Relaxed structures from a DFT study of the reaction O-H* + AlHMe2 → O-AlMe2* + H2 (first ligand exchange) on α-cristobalite SiO2(101) with 4.9 single silanols per nm²

They can include metastable forms, forms that only their symmetry keeps from distorting, and reference structures, such as a clean host or a free molecule. Many lattices were held, and may come from another functional. Learned potentials proposed many of the starting structures, and made any amorphous part.

A slab (1 Al, 2 C, 23 H, 64 O and 32 Si atoms), relaxed in r2SCAN+rVV10 with the first 40 atoms held:
122
Lattice="12.8567 0 0 -2.0524 12.6918 0 0 0 25" pbc="T T F"
H 7.08 2.814 6
H 3.353 5.987 6
H -0.375 9.16 6
H 8.755 12.333 6
H 1.73 0.184 6.474
H 10.859 3.357 6.474
H 7.132 6.53 6.474
H 3.405 9.703 6.474
O 5.86 1.102 7.332
O 2.133 4.275 7.332
O 11.262 7.448 7.332
O 7.535 10.621 7.332
Si 6.589 2.542 7.355
Si 2.862 5.715 7.355
Si -0.866 8.888 7.355
Si 8.264 12.061 7.355
Si 2.254 0.295 7.843
O 9.267 0.518 7.774
Si 11.383 3.467 7.843
O 5.539 3.691 7.774
Si 7.656 6.64 7.843
O 1.812 6.864 7.774
Si 3.929 9.813 7.843
O 10.941 10.037 7.774
O 0 2.816 7.898
O 9.129 5.989 7.898
O 5.402 9.162 7.898
O 1.675 12.335 7.898
Si 5.232 0.017 8.345
O 2.383 1.84 8.29
Si 1.505 3.19 8.345
O 11.512 5.013 8.29
Si 10.634 6.363 8.345
O 7.785 8.186 8.29
Si 6.907 9.536 8.345
O 4.058 11.358 8.29
O 7.806 2.577 8.414
O 4.078 5.75 8.414
O 0.351 8.923 8.414
O 9.481 12.096 8.414
Si 9.109 1.722 8.848
O 10.409 2.678 8.867
Si 5.373 4.893 8.85
O 6.683 5.841 8.867
Si 1.653 8.065 8.855
O 2.954 9.025 8.865
Si 10.777 11.237 8.852
O -0.771 12.187 8.867
O 5.235 0.634 9.836
O 1.548 3.848 9.815
O 10.671 6.96 9.844
O 6.931 10.19 9.823
O 5.139 4.323 10.343
O 10.534 10.662 10.339
O 8.939 1.148 10.352
O 1.486 7.484 10.351
O 0.219 2.103 11.221
O 5.591 8.422 11.205
Si 4.638 0.397 11.313
Si 0.927 3.561 11.271
O 9.269 5.303 11.337
Si 10.071 6.71 11.319
Si 6.329 9.856 11.275
O 1.842 11.663 11.395
O -0.138 4.715 11.642
O 3.634 1.591 11.698
O 9.049 7.915 11.655
O 5.254 11 11.699
Si -1.744 10.815 11.845
Si 9.494 1.326 11.863
O 7.162 3.801 11.947
Si 5.699 4.478 11.854
Si 1.995 7.67 11.88
O -0.283 10.141 11.916
O 10.975 0.736 12.05
O 3.482 7.063 12.074
O 9.535 2.867 12.333
O 5.859 6.03 12.283
O 2.103 9.226 12.294
O -1.578 12.37 12.256
O 5.891 0.448 12.351
Si 12.525 1.073 12.35
O 2.104 3.615 12.375
Si 8.662 4.227 12.376
O 11.244 6.725 12.427
Si 5.025 7.412 12.353
O 7.501 9.913 12.383
Si 1.199 10.563 12.41
Si 5.128 12.251 12.694
O 8.499 0.454 12.805
Si 3.395 2.752 12.811
Si -0.292 5.852 12.797
O 0.973 6.858 12.825
Si 8.821 9.058 12.776
O 10.094 10.05 12.846
O 4.699 3.71 12.863
O -0.16 1.764 13.814
O 8.722 4.918 13.848
O 5.227 8.147 13.799
O 1.101 11.095 13.922
H 0.733 1.753 14.192
H 6.121 8.094 14.168
O 8.448 8.384 14.209
O 4.821 11.643 14.231
O 3.014 2.121 14.253
H -0.526 4.211 14.288
O -0.456 5.172 14.252
H 4.85 10.679 14.34
H 1.708 11.737 14.338
H 6.788 2.23 14.418
H 8.921 7.582 14.457
H 3.614 1.458 14.648
H 8.464 4.366 14.595
H 4.553 0.163 15.112
C 7.015 1.783 15.394
H 8.105 1.698 15.485
Al 6.105 0.057 15.653
H 6.674 2.495 16.156
H 3.787 10.611 17.047
C 4.253 11.591 17.206
H 5.301 11.415 17.472
H 3.77 12.016 18.092

A slab (1 Al, 2 C, 23 H, 64 O and 32 Si atoms), relaxed in r2SCAN+rVV10 with the first 40 atoms held:
122
Lattice="12.8567 0 0 -2.0524 12.6918 0 0 0 25" pbc="T T F"
H 7.08 2.814 6
H 3.353 5.987 6
H -0.375 9.16 6
H 8.755 12.333 6
H 1.73 0.184 6.474
H 10.859 3.357 6.474
H 7.132 6.53 6.474
H 3.405 9.703 6.474
O 5.86 1.102 7.332
O 2.133 4.275 7.332
O 11.262 7.448 7.332
O 7.535 10.621 7.332
Si 6.589 2.542 7.355
Si 2.862 5.715 7.355
Si -0.866 8.888 7.355
Si 8.264 12.061 7.355
Si 2.254 0.295 7.843
O 9.267 0.518 7.774
Si 11.383 3.467 7.843
O 5.539 3.691 7.774
Si 7.656 6.64 7.843
O 1.812 6.864 7.774
Si 3.929 9.813 7.843
O 10.941 10.037 7.774
O 0 2.816 7.898
O 9.129 5.989 7.898
O 5.402 9.162 7.898
O 1.675 12.335 7.898
Si 5.232 0.017 8.345
O 2.383 1.84 8.29
Si 1.505 3.19 8.345
O 11.512 5.013 8.29
Si 10.634 6.363 8.345
O 7.785 8.186 8.29
Si 6.907 9.536 8.345
O 4.058 11.358 8.29
O 7.806 2.577 8.414
O 4.078 5.75 8.414
O 0.351 8.923 8.414
O 9.481 12.096 8.414
Si 1.651 8.062 8.846
Si 9.106 1.719 8.857
O 10.408 2.675 8.865
Si 5.377 4.892 8.857
O 6.68 5.848 8.864
O 2.949 9.025 8.867
Si 10.785 11.237 8.858
O -0.773 12.197 8.864
O 5.202 0.675 9.821
O 1.513 3.87 9.801
O 10.642 7.011 9.822
O 6.935 10.183 9.819
O 1.456 7.444 10.326
O 8.917 1.151 10.361
O 5.184 4.329 10.361
O 10.65 10.656 10.364
O 0.039 2.239 11.221
Si 0.822 3.659 11.236
O 5.414 8.57 11.23
Si 6.229 9.97 11.248
Si 4.542 0.508 11.279
O 9.152 5.392 11.255
Si 9.951 6.802 11.262
O 1.686 11.785 11.319
O -0.206 4.869 11.544
O 5.227 11.207 11.532
O 3.545 1.72 11.633
O 8.949 8.032 11.573
Si 9.377 1.387 11.901
Si 5.636 4.572 11.902
Si 1.912 7.694 11.857
Si 11.051 10.928 11.915
O 2.025 9.285 12.127
O 10.854 0.807 12.173
O 7.102 3.961 12.174
O 5.77 6.149 12.238
O 3.383 7.114 12.152
O -1.69 12.507 12.209
O 9.468 2.957 12.256
O 1.986 3.729 12.348
O -0.338 10.342 12.295
O 5.739 0.512 12.366
Si 12.405 1.2 12.374
Si 8.65 4.342 12.395
O 11.105 6.833 12.398
Si 4.928 7.517 12.373
O 7.37 9.991 12.395
Si 1.229 10.653 12.371
Si -0.429 5.958 12.726
Si 8.707 9.139 12.737
Si 4.988 12.309 12.696
O 8.328 0.579 12.844
Si 3.277 2.85 12.783
O 0.843 6.96 12.821
O 9.964 10.155 12.827
O 4.571 3.824 12.861
O -0.181 1.884 13.824
O 5.155 8.212 13.829
O 8.901 5.018 13.855
O 1.724 11.178 13.879
H 2.712 11.241 13.957
H 0.746 1.89 14.126
O -0.772 5.212 14.13
O 8.361 8.406 14.147
O 4.532 11.52 14.061
O 2.804 2.207 14.179
H 9.808 4.964 14.191
H 6.052 8.147 14.191
H -0.356 4.359 14.309
H 8.783 7.561 14.339
H 4.973 10.691 14.287
H 3.273 1.524 14.735
H -1.37 12.164 14.846
H -1.183 10.456 15.236
C -0.883 11.467 15.535
H 3.684 0.501 15.646
Al 1.06 11.661 15.661
H -1.339 11.642 16.517
H 1.903 9.421 16.619
H 3.21 10.609 16.635
C 2.132 10.479 16.793
H 1.956 10.666 17.859

A slab (1 Al, 2 C, 23 H, 64 O and 32 Si atoms), relaxed in r2SCAN+rVV10 with the first 40 atoms held:
122
Lattice="12.8567 0 0 -2.0524 12.6918 0 0 0 25" pbc="T T F"
H 7.08 2.814 6
H 3.353 5.987 6
H -0.375 9.16 6
H 8.755 12.333 6
H 1.73 0.184 6.474
H 10.859 3.357 6.474
H 7.132 6.53 6.474
H 3.405 9.703 6.474
O 5.86 1.102 7.332
O 2.133 4.275 7.332
O 11.262 7.448 7.332
O 7.535 10.621 7.332
Si 6.589 2.542 7.355
Si 2.862 5.715 7.355
Si -0.866 8.888 7.355
Si 8.264 12.061 7.355
Si 2.254 0.294 7.843
O 9.266 0.518 7.774
Si 11.383 3.467 7.843
O 5.539 3.691 7.774
Si 7.656 6.64 7.843
O 1.812 6.864 7.774
Si 3.929 9.813 7.843
O 10.942 10.037 7.774
O 0 2.816 7.898
O 9.129 5.989 7.898
O 5.402 9.162 7.898
O 1.675 12.335 7.898
Si 5.232 0.017 8.345
O 2.383 1.84 8.29
Si 1.505 3.19 8.345
O 11.512 5.013 8.29
Si 10.634 6.363 8.345
O 7.785 8.186 8.29
Si 6.907 9.536 8.345
O 4.058 11.358 8.29
O 7.806 2.577 8.414
O 4.078 5.75 8.414
O 0.351 8.923 8.414
O 9.48 12.096 8.414
Si 9.11 1.721 8.85
Si 10.774 11.236 8.85
O 10.41 2.676 8.867
Si 5.379 4.894 8.857
O 6.682 5.849 8.865
Si 1.651 8.065 8.856
O 2.954 9.023 8.867
O -0.772 12.186 8.869
O 5.225 0.623 9.842
O 1.546 3.833 9.824
O 10.669 7.007 9.821
O 6.93 10.192 9.82
O 10.511 10.651 10.329
O 8.937 1.146 10.353
O 5.204 4.338 10.366
O 1.465 7.488 10.354
O 0.182 2.11 11.24
O 9.248 5.302 11.218
O 5.512 8.477 11.203
Si 4.61 0.41 11.316
Si 0.906 3.559 11.276
Si 10.014 6.729 11.263
Si 6.293 9.891 11.264
O 1.798 11.684 11.415
O -0.15 4.733 11.619
O 8.977 7.915 11.614
O 3.619 1.627 11.674
O 5.247 11.069 11.653
Si 11.073 10.801 11.839
Si 9.477 1.348 11.868
Si 5.702 4.538 11.899
Si 1.948 7.68 11.891
O -0.321 10.132 11.913
O 10.947 0.738 12.087
O 7.174 3.918 12.122
O 3.432 7.079 12.106
O -1.614 12.356 12.243
O 9.552 2.902 12.282
O 5.818 6.1 12.304
O 2.056 9.235 12.305
O 5.851 0.469 12.368
Si 12.502 1.064 12.365
O 2.066 3.617 12.401
Si 8.722 4.285 12.375
O 11.179 6.749 12.384
Si 4.97 7.471 12.364
O 7.455 9.924 12.383
Si 1.15 10.575 12.42
Si 5.103 12.285 12.692
O 8.456 0.514 12.816
Si 3.384 2.77 12.807
Si -0.366 5.876 12.751
O 0.918 6.856 12.829
Si 8.766 9.047 12.756
O 10.048 10.028 12.829
O 4.665 3.757 12.86
O -0.142 1.725 13.836
O 8.946 4.991 13.826
O 5.167 8.233 13.799
O 1.029 11.098 13.931
H 0.752 1.661 14.204
O 3.032 2.115 14.245
H 9.843 4.928 14.185
O -0.736 5.184 14.178
H 6.054 8.163 14.183
O 8.394 8.346 14.176
O 4.806 11.605 14.197
H 4.84 10.635 14.257
H -0.287 4.364 14.411
H 8.766 7.474 14.355
H 1.656 11.711 14.369
H 3.64 1.456 14.632
H 6.772 2.173 14.59
H 4.518 0.079 15.123
C 6.973 1.654 15.535
H 8.061 1.578 15.637
Al 4.013 12.619 15.679
H 6.629 2.328 16.329
H 3.736 10.369 16.897
C 4.185 11.34 17.14
H 5.23 11.158 17.414
H 3.679 11.691 18.046

A slab (1 Al, 2 C, 21 H, 64 O and 32 Si atoms), relaxed in r2SCAN+rVV10 with the first 40 atoms held:
120
Lattice="12.8567 0 0 -2.0524 12.6918 0 0 0 25" pbc="T T F"
H 7.08 2.814 6
H 3.353 5.987 6
H -0.375 9.16 6
H 8.755 12.333 6
H 1.73 0.184 6.474
H 10.859 3.357 6.474
H 7.132 6.53 6.474
H 3.405 9.703 6.474
O 5.86 1.102 7.332
O 2.133 4.275 7.332
O 11.262 7.448 7.332
O 7.535 10.621 7.332
Si 6.589 2.542 7.355
Si 2.862 5.715 7.355
Si -0.866 8.888 7.355
Si 8.264 12.061 7.355
Si 2.254 0.295 7.843
O 9.267 0.518 7.774
Si 11.383 3.467 7.843
O 5.539 3.691 7.774
Si 7.656 6.64 7.843
O 1.812 6.864 7.774
Si 3.929 9.813 7.843
O 10.941 10.037 7.774
O 0 2.816 7.898
O 9.129 5.989 7.898
O 5.402 9.162 7.898
O 1.675 12.335 7.898
Si 5.232 0.017 8.345
O 2.383 1.84 8.29
Si 1.505 3.19 8.345
O 11.512 5.013 8.29
Si 10.634 6.363 8.345
O 7.785 8.186 8.29
Si 6.907 9.536 8.345
O 4.058 11.358 8.29
O 7.806 2.577 8.414
O 4.078 5.75 8.414
O 0.351 8.923 8.414
O 9.481 12.096 8.414
Si 9.105 1.718 8.856
O 10.407 2.674 8.868
Si 5.379 4.894 8.855
O 6.682 5.848 8.865
Si 1.65 8.065 8.853
O 2.955 9.02 8.865
Si 10.783 11.237 8.857
O -0.776 12.198 8.864
O 5.225 0.668 9.824
O 1.511 3.839 9.819
O 10.644 7.002 9.826
O 6.953 10.188 9.815
O 1.454 7.476 10.343
O 8.908 1.144 10.36
O 5.189 4.347 10.366
O 10.607 10.655 10.354
O 0.027 2.197 11.239
O 5.456 8.516 11.182
Si 6.252 9.925 11.233
O 1.679 11.728 11.238
Si 4.525 0.44 11.26
Si 0.817 3.612 11.252
O 9.186 5.346 11.252
Si 9.964 6.769 11.265
O 5.216 11.133 11.533
O 3.554 1.677 11.615
O -0.196 4.83 11.571
O 8.942 7.98 11.588
Si 9.37 1.352 11.901
Si 5.641 4.568 11.908
Si 1.911 7.727 11.879
Si 11.066 10.881 11.897
O 3.387 7.122 12.139
O 10.841 0.761 12.169
O 7.108 3.957 12.177
O 2.035 9.294 12.214
O -0.329 10.281 12.194
O -1.695 12.456 12.241
O 9.453 2.914 12.29
O 5.761 6.135 12.295
O 5.724 0.449 12.367
Si 12.395 1.144 12.382
O 1.975 3.649 12.379
Si 8.661 4.317 12.401
O 11.119 6.807 12.398
Si 4.929 7.515 12.355
O 7.383 9.96 12.387
Si 1.226 10.688 12.425
Si -0.411 5.942 12.735
Si 8.718 9.104 12.738
Si 4.979 12.26 12.655
O 8.314 0.525 12.834
Si 3.298 2.803 12.759
O 4.578 3.791 12.847
O 0.86 6.937 12.826
O 9.981 10.106 12.824
O -0.211 1.822 13.842
O 5.172 8.295 13.776
O 1.597 11.345 13.821
O 8.913 5.003 13.857
O 4.581 11.407 14.048
O -0.762 5.206 14.146
H 4.92 10.491 14.088
H 0.7 1.775 14.172
O 2.902 2.136 14.183
H 9.826 4.967 14.181
H 6.057 8.19 14.159
O 8.357 8.386 14.155
H -0.343 4.357 14.329
H 8.758 7.528 14.34
H 3.529 1.56 14.641
Al 2.844 11.451 15.049
H 5.39 1.339 15.225
H 2.968 8.912 15.485
C 5.044 0.53 15.885
C 3.056 9.818 16.095
H 4.138 0.876 16.398
H 4.018 9.758 16.618
H 5.805 0.47 16.673
H 2.283 9.75 16.869

A slab (1 Al, 2 C, 21 H, 64 O and 32 Si atoms), relaxed in r2SCAN+rVV10 with the first 40 atoms held:
120
Lattice="12.8567 0 0 -2.0524 12.6918 0 0 0 25" pbc="T T F"
H 7.08 2.814 6
H 3.353 5.987 6
H -0.375 9.16 6
H 8.755 12.333 6
H 1.73 0.184 6.474
H 10.859 3.357 6.474
H 7.132 6.53 6.474
H 3.405 9.703 6.474
O 5.86 1.102 7.332
O 2.133 4.275 7.332
O 11.262 7.448 7.332
O 7.535 10.621 7.332
Si 6.589 2.542 7.355
Si 2.862 5.715 7.355
Si -0.866 8.888 7.355
Si 8.264 12.061 7.355
Si 2.254 0.295 7.843
O 9.267 0.518 7.774
Si 11.383 3.467 7.843
O 5.539 3.691 7.774
Si 7.656 6.64 7.843
O 1.812 6.864 7.774
Si 3.929 9.813 7.843
O 10.941 10.037 7.774
O 0 2.816 7.898
O 9.129 5.989 7.898
O 5.402 9.162 7.898
O 1.675 12.335 7.898
Si 5.232 0.017 8.345
O 2.383 1.84 8.29
Si 1.505 3.19 8.345
O 11.512 5.013 8.29
Si 10.634 6.363 8.345
O 7.785 8.186 8.29
Si 6.907 9.536 8.345
O 4.058 11.358 8.29
O 7.806 2.577 8.414
O 4.078 5.75 8.414
O 0.351 8.923 8.414
O 9.481 12.096 8.414
Si 9.105 1.718 8.856
O 10.407 2.674 8.867
Si 5.379 4.894 8.855
O 6.682 5.848 8.865
Si 1.65 8.065 8.853
O 2.955 9.02 8.865
Si 10.782 11.237 8.857
O -0.776 12.198 8.863
O 5.225 0.667 9.824
O 1.51 3.838 9.819
O 10.643 7.002 9.826
O 6.952 10.188 9.816
O 1.454 7.478 10.344
O 8.908 1.144 10.36
O 5.189 4.347 10.366
O 10.607 10.655 10.354
O 0.025 2.197 11.24
O 5.456 8.515 11.182
Si 6.252 9.924 11.234
O 1.68 11.726 11.238
Si 4.525 0.439 11.26
Si 0.816 3.612 11.253
O 9.185 5.345 11.253
Si 9.964 6.769 11.265
O 5.216 11.132 11.534
O 3.553 1.676 11.615
O -0.197 4.83 11.57
O 8.941 7.979 11.588
Si 9.37 1.352 11.902
Si 5.64 4.568 11.908
Si 1.91 7.727 11.88
Si 11.066 10.881 11.897
O 3.387 7.122 12.141
O 10.84 0.761 12.172
O 7.107 3.958 12.178
O 2.034 9.293 12.219
O -0.329 10.281 12.196
O -1.695 12.456 12.241
O 9.452 2.914 12.29
O 5.76 6.134 12.297
O 5.723 0.448 12.368
Si 12.394 1.143 12.383
O 1.974 3.649 12.38
Si 8.66 4.317 12.401
O 11.118 6.807 12.399
Si 4.929 7.515 12.356
O 7.383 9.959 12.388
Si 1.226 10.688 12.426
Si -0.412 5.941 12.735
Si 8.718 9.103 12.738
Si 4.979 12.26 12.656
O 8.313 0.525 12.834
Si 3.298 2.802 12.759
O 4.577 3.79 12.847
O 0.86 6.935 12.826
O 9.981 10.106 12.824
O -0.21 1.821 13.843
O 5.172 8.294 13.777
O 1.596 11.348 13.822
O 8.913 5.003 13.857
O 4.579 11.407 14.049
O -0.764 5.206 14.146
H 4.916 10.49 14.089
H 0.702 1.775 14.171
O 2.901 2.134 14.182
H 9.826 4.967 14.181
H 6.059 8.192 14.157
O 8.357 8.385 14.155
H -0.342 4.358 14.332
H 8.758 7.529 14.341
H 3.527 1.553 14.635
Al 2.843 11.461 15.05
H 5.395 1.353 15.217
H 2.987 8.929 15.504
C 5.051 0.544 15.877
C 3.048 9.839 16.112
H 4.15 0.894 16.399
H 5.817 0.479 16.661
H 3.998 9.795 16.658
H 2.257 9.764 16.867
